Relaxed structures: KTlSe3

Films of KTlSe3 with (110) faces were cut to different thicknesses. Each has the bulk's composition, and bare surfaces. Indices refer to the conventional cell of the ordered crystal (Cmc21). The in-plane lattice was held at the bulk's, and all atoms relaxed.

KTlSe3 (Cmc21), relaxed in PBEsol:
{"group": "Cmc2_1", "cell": {"a": 7.405, "b": 10.313, "c": 7.372}, "sites": [["K", "4a", 0, 0.091, 0.5011], ["Se", "4a", 0, 0.2219, 0.0684], ["Se", "8b", 0.2499, 0.1638, 0.8706], ["Tl", "4a", 0, 0.4216, 0.6942]]}

The (110) surface of KTlSe3 (Cmc21), 6.0 Å film, relaxed in HSE06:
10
Lattice="6.5616 0 0 0 7.6602 0 0 0 18.054" pbc="T T F"
Tl 4.998 1.776 6.084
Se 1.357 2.436 6.623
Se 0.012 4.045 7.702
Se 4.43 7.087 8.127
K 1.086 0.014 8.884
K 3.164 3.844 9.17
Se 6.381 3.257 9.927
Se 4.239 0.215 10.352
Se 2.894 6.266 11.431
Tl 5.813 5.607 11.97

The (110) surface of KTlSe3 (Cmc21), 6.0 Å film, relaxed in PBEsol:
10
Lattice="6.3498 0 0 0 7.3731 0 0 0 18.054" pbc="T T F"
Tl 4.742 1.749 6.162
Se 1.361 2.382 6.593
Se 6.334 3.945 7.745
Se 4.341 6.721 8.112
K 1.101 7.359 8.808
K 3.012 3.672 9.246
Se 6.122 3.034 9.942
Se 4.128 0.259 10.309
Se 2.752 6.069 11.461
Tl 5.72 5.436 11.892

The (110) surface of KTlSe3 (Cmc21), 6.0 Å film, relaxed in r2SCAN:
10
Lattice="6.4819 0 0 0 7.5962 0 0 0 18.054" pbc="T T F"
Tl 4.898 1.777 6.09
Se 1.383 2.413 6.621
Se 0.026 4.016 7.716
Se 4.37 7.017 8.1
K 1.061 0.008 8.886
K 3.138 3.806 9.168
Se 6.311 3.219 9.954
Se 4.172 0.218 10.338
Se 2.815 6.211 11.433
Tl 5.782 5.575 11.964

The (110) surface of KTlSe3 (Cmc21), 12.0 Å film, relaxed in HSE06:
20
Lattice="6.5616 0 0 0 7.6602 0 0 0 24.0658" pbc="T T F"
Se 1.795 2.578 6.447
Tl 4.9 1.811 6.604
Se 0.369 4.122 7.495
K 1.251 7.574 8.386
Se 4.566 6.732 8.461
Se 6.167 2.91 9.395
K 2.911 3.83 9.512
Se 3.96 0.498 10.255
Tl 5.665 5.406 11.441
Se 2.463 6.746 11.45
Tl 0.711 1.576 12.625
Se 3.912 2.916 12.616
Se 2.415 4.328 13.811
K 3.464 0 14.554
Se 0.208 6.74 14.671
Se 1.809 2.902 15.605
K 5.125 3.744 15.68
Se 6.006 0.292 16.571
Tl 1.475 5.641 17.462
Se 4.58 6.408 17.619

The (110) surface of KTlSe3 (Cmc21), 12.0 Å film, relaxed in PBEsol:
20
Lattice="6.3498 0 0 0 7.3731 0 0 0 24.0658" pbc="T T F"
Se 1.642 2.552 6.499
Tl 4.746 1.712 6.707
Se 0.231 4.035 7.694
K 1.295 7.299 8.433
Se 4.522 6.429 8.529
Se 5.981 2.706 9.617
K 2.837 3.71 9.551
Se 3.907 0.538 10.334
Tl 5.561 5.198 11.518
Se 2.354 6.448 11.499
Tl 0.609 1.511 12.547
Se 3.816 2.762 12.567
Se 2.263 4.225 13.732
Se 0.189 6.392 14.449
K 3.333 0.023 14.515
Se 1.647 2.742 15.536
K 4.874 3.612 15.633
Se 5.938 0.348 16.372
Tl 1.424 5.399 17.359
Se 4.527 6.238 17.567

The (110) surface of KTlSe3 (Cmc21), 12.0 Å film, relaxed in r2SCAN:
20
Lattice="6.4819 0 0 0 7.5962 0 0 0 24.0658" pbc="T T F"
Se 1.922 2.642 6.47
Tl 4.905 1.784 6.661
Se 0.435 4.117 7.555
K 1.311 7.517 8.34
Se 4.584 6.635 8.477
Se 6.176 2.846 9.448
K 2.956 3.806 9.56
Se 3.947 0.479 10.271
Se 2.394 6.67 11.438
Tl 5.69 5.36 11.481
Tl 0.608 1.561 12.585
Se 3.904 2.872 12.628
Se 2.351 4.277 13.795
K 3.342 0.008 14.506
Se 0.121 6.644 14.618
Se 1.714 2.837 15.588
K 4.986 3.719 15.726
Se 5.863 0.319 16.51
Tl 1.393 5.582 17.405
Se 4.376 6.44 17.595

The (110) surface of KTlSe3 (Cmc21), 18.0 Å film, relaxed in HSE06:
30
Lattice="6.5616 0 0 0 7.6602 0 0 0 30.0777" pbc="T T F"
Se 1.812 2.563 6.353
Tl 4.927 1.798 6.511
Se 0.39 4.109 7.406
K 1.281 7.556 8.291
Se 4.597 6.718 8.375
Se 6.192 2.896 9.307
K 2.934 3.813 9.42
Se 3.987 0.485 10.165
Tl 5.675 5.382 11.374
Se 2.483 6.74 11.356
Tl 0.668 1.515 12.5
Se 3.901 2.915 12.531
Se 2.403 4.333 13.712
K 3.436 0.002 14.468
Se 0.175 6.742 14.571
Se 1.764 2.912 15.506
K 5.064 3.832 15.609
Se 6.097 0.503 16.366
Se 4.599 6.746 17.547
Tl 1.27 5.345 17.578
Tl 2.825 1.552 18.704
Se 6.017 2.91 18.722
Se 4.513 4.315 19.913
K 5.566 7.643 20.658
Se 2.308 6.726 20.771
Se 3.904 2.888 21.703
K 0.658 3.726 21.787
Se 1.548 0.279 22.671
Tl 3.574 5.628 23.566
Se 0.127 6.393 23.724

The (110) surface of KTlSe3 (Cmc21), 18.0 Å film, relaxed in PBEsol:
30
Lattice="6.3498 0 0 0 7.3731 0 0 0 30.0777" pbc="T T F"
Se 1.649 2.543 6.501
Tl 4.749 1.699 6.711
Se 0.237 4.02 7.703
K 1.304 7.288 8.428
Se 4.534 6.417 8.53
K 2.851 3.703 9.545
Se 5.992 2.697 9.63
Se 3.916 0.522 10.334
Se 2.354 6.434 11.496
Tl 5.581 5.185 11.556
Tl 0.592 1.46 12.55
Se 3.813 2.762 12.545
Se 2.254 4.223 13.699
K 3.358 0.025 14.486
Se 0.216 6.433 14.538
Se 1.66 2.746 15.539
K 4.868 3.711 15.591
Se 5.972 0.536 16.379
Tl 1.284 5.147 17.528
Se 4.413 6.449 17.533
Tl 2.645 1.499 18.522
Se 5.872 2.747 18.582
Se 4.31 4.208 19.743
Se 2.234 6.383 20.448
K 5.375 0.016 20.533
Se 3.691 2.73 21.548
K 0.572 3.601 21.649
Se 1.639 0.333 22.375
Tl 3.477 5.386 23.367
Se 0.227 6.229 23.577

The (110) surface of KTlSe3 (Cmc21), 18.0 Å film, relaxed in r2SCAN:
30
Lattice="6.4819 0 0 0 7.5962 0 0 0 30.0777" pbc="T T F"
Se 1.958 2.63 6.396
Tl 4.945 1.771 6.585
Se 0.474 4.106 7.481
K 1.354 7.504 8.265
Se 4.628 6.626 8.401
Se 6.215 2.835 9.374
K 2.997 3.797 9.483
Se 3.996 0.467 10.197
Tl 5.725 5.336 11.434
Se 2.439 6.664 11.367
Tl 0.628 1.51 12.476
Se 3.923 2.871 12.556
Se 2.38 4.289 13.719
K 3.378 0.011 14.449
Se 0.16 6.669 14.53
Se 1.755 2.871 15.547
K 5.019 3.809 15.628
Se 6.017 0.491 16.359
Se 4.474 6.669 17.522
Tl 1.287 5.308 17.602
Tl 2.672 1.538 18.644
Se 5.958 2.866 18.711
Se 4.401 4.265 19.881
K 5.4 7.595 20.595
Se 2.182 6.633 20.704
Se 3.769 2.828 21.676
K 0.561 3.706 21.812
Se 1.441 0.308 22.596
Tl 3.452 5.569 23.493
Se 6.439 6.428 23.682
